Relaxed structures: VSn

Superlattices of VSn and VSb were built with (11-20) interfaces. Each has n planes of Sn and then n of Sb, and n was varied. Each stands free: its atoms and lattice relaxed, so the two kinds of layer share one in-plane lattice. The two pure crystals are given unstrained, in the same structure.

V2SnSb (Pmmm), 1 + 1 superlattice, relaxed in PBEsol (GPAW):
{"group": "Pmmm", "cell": {"a": 4.503, "b": 5.413, "c": 9.375}, "sites": [["Sb", "1a", 0, 0, 0], ["Sb", "2s", 0.5, 0, 0.3319], ["Sn", "1g", 0, 0.5, 0.5], ["Sn", "2t", 0.5, 0.5, 0.1655], ["V", "1c", 0, 0, 0.5], ["V", "1e", 0, 0.5, 0], ["V", "4u", 0, 0.2464, 0.2497]]}

V2SnSb (Pmma), 2 + 2 superlattice, relaxed in PBEsol (GPAW):
{"group": "Pmma", "cell": {"a": 9.382, "b": 4.505, "c": 10.822}, "sites": [["Sb", "2e", 0.25, 0, 0.1259], ["Sb", "4j", 0.0815, 0.5, 0.8703], ["Sn", "2e", 0.25, 0, 0.6239], ["Sn", "4j", 0.0854, 0.5, 0.3797], ["V", "2a", 0, 0, 0], ["V", "2c", 0, 0, 0.5], ["V", "2e", 0.25, 0, 0.3725], ["V", "2e", 0.25, 0, 0.8775], ["V", "4i", 0.0008, 0, 0.249]]}

VSb (P6/mmm), relaxed in r2SCAN (VASP):
{"group": "P6/mmm", "cell": {"a": 5.486, "c": 4.461}, "sites": [["Sb", "1a", 0, 0, 0], ["Sb", "2d", "1/3", "2/3", 0.5], ["V", "3f", 0, 0.5, 0]]}

VSb (P6/mmm), relaxed in PBEsol (GPAW):
{"group": "P6/mmm", "cell": {"a": 5.444, "c": 4.421}, "sites": [["Sb", "1a", 0, 0, 0], ["Sb", "2d", "1/3", "2/3", 0.5], ["V", "3f", 0, 0.5, 0]]}
